Relaxed point defects in TeFe2O6 (P42/mnm)

Each is one defect in a periodic cell, named by the atoms that it adds and removes. Nearby atoms may have rearranged, and its site needn't be the most stable one. Unless it was free, the lattice is the bulk crystal's, which may come from another functional.

One O vacancy (Fe20O59Te10), relaxed in r2SCAN+rVV10:
89
Lattice="0 -4.5982 -9.0846 9.1965 -4.5982 0 -22.9912 0 0" pbc="T T T"
Te -13.762 -9.153 -9.067
O -12.399 -7.79 -9.06
O 1.389 -7.786 -9.073
O 5.981 -7.839 -9.073
O -19.756 -5.954 -9.081
O -1.333 -5.935 -9.057
Te -13.798 -4.608 -9.082
Fe -11.336 -6.736 -7.687
O -10.105 -8.288 -7.614
O -5.482 -8.306 -7.63
O -0.885 -8.299 -7.64
O 3.722 -8.305 -7.623
O 8.36 -8.266 -7.573
Fe -16.104 -6.882 -7.582
Fe -6.885 -6.894 -7.59
Fe -2.325 -6.92 -7.617
Fe 2.331 -6.881 -7.574
O -17.508 -5.478 -7.626
O -12.89 -5.503 -7.614
O -8.291 -5.472 -7.64
O -3.709 -5.495 -7.626
O 0.93 -5.424 -7.574
O -10.602 -6.003 -6.097
Fe -9.221 -4.622 -6.055
O -15.213 -5.992 -6.016
O -6.012 -5.992 -6.012
O -1.449 -6.049 -6.026
O 3.215 -6.019 -6.006
Fe -0.128 -4.733 -6.047
Fe -18.377 -4.583 -6.024
Fe -13.8 -4.597 -6.022
Fe -4.603 -4.596 -6.048
O -16.97 -3.179 -6.019
O -12.403 -3.185 -6.023
O -7.803 -3.168 -6.008
O -3.162 -3.212 -6.005
O -8.271 -5.528 -4.556
O 0.981 -5.45 -4.592
O -10.159 -3.675 -4.56
O -0.846 -3.62 -4.593
Te -20.813 -2.416 -4.602
Te -6.899 -6.886 -4.543
Te 2.298 -6.896 -4.549
O 5.559 -5.556 -4.533
O -12.908 -5.453 -4.534
O -3.67 -5.544 -4.549
O -19.25 -3.708 -4.54
O -5.53 -3.66 -4.542
O -14.741 -3.636 -4.531
Te -11.53 -2.327 -4.537
Te -2.282 -2.301 -4.547
O -10.66 -6.06 -3.186
O -6.018 -5.984 -3.079
O -1.403 -6.005 -3.12
O 3.185 -6.016 -3.079
O 7.8 -6.016 -3.071
Fe -9.241 -4.638 -3.063
Fe 4.595 -4.585 -3.052
O -16.975 -3.18 -3.073
O -12.401 -3.181 -3.061
O -7.825 -3.167 -3.099
O -3.14 -3.222 -3.086
Fe -13.796 -4.614 -3.035
Fe -4.597 -4.591 -3.043
Fe 0.02 -4.584 -3.022
O 1.376 -3.213 -2.934
O -10.104 -3.722 -1.48
O -5.485 -3.709 -1.465
O -0.886 -3.692 -1.453
O 3.731 -3.698 -1.462
Fe -16.097 -2.298 -1.506
Fe -11.499 -2.299 -1.525
Fe -6.898 -2.306 -1.509
Fe -2.279 -2.278 -1.497
Fe 2.321 -2.275 -1.539
O -17.529 -0.896 -1.475
O -12.904 -0.89 -1.464
O -8.291 -0.885 -1.458
O -3.691 -0.894 -1.46
O -14.672 -3.684 -1.44
O -22.078 -0.852 -1.442
O -10.514 -1.326 -0.084
Te -9.206 -4.593 -0.002
Te 4.608 -4.599 -0.007
Te 0.054 -4.546 -0.01
O -7.845 -3.231 -0.007
O -3.231 -3.245 -0.012
O -15.165 -1.36 0.001
O -5.957 -1.361 -0.01
